Relaxed surfaces of Zr2CBi (P63/mmc)

Miller indices refer to the conventional cell with roughly a = 3.5 Å, c = 14.4 Å. A slab's termination, or an adsorbate's site, needn't be the most stable one. Unless it was free, the lattice is the bulk crystal's, which may come from another functional.

A (0001) slab (8 Bi, 8 C and 16 Zr atoms), relaxed in r2SCAN:
32
Lattice="3.4776 0 0 0 12.0468 0 0 0 29.3721" pbc="T T F"
Bi 0 9.837 7.432
Bi 1.739 1.633 7.469
Zr 1.739 11.079 9.833
Zr 1.739 4.863 9.897
Zr 0 8.063 9.881
Zr 0 1.975 9.96
C 0 5.931 10.982
C 1.739 9.037 11.047
C 0 12.04 11.087
C 1.739 2.989 11.188
Zr 1.739 6.975 12.212
Zr 1.739 0.977 12.338
Zr 0 3.993 12.325
Zr 0 10.025 12.265
Bi 0 7.989 14.616
Bi 1.739 4.992 14.696
Bi 1.739 11.016 14.676
Bi 0 1.965 14.756
Zr 1.739 7.001 17.034
Zr 0 10.017 17.047
Zr 0 4.002 17.107
Zr 1.739 0.952 17.16
C 1.739 9.012 18.184
C 1.739 3.013 18.325
C 0 6.017 18.285
C 0 11.954 18.39
Zr 0 7.999 19.412
Zr 0 2.039 19.491
Zr 1.739 5.055 19.539
Zr 1.739 10.887 19.475
Bi 0 3.813 21.94
Bi 1.739 7.656 21.903
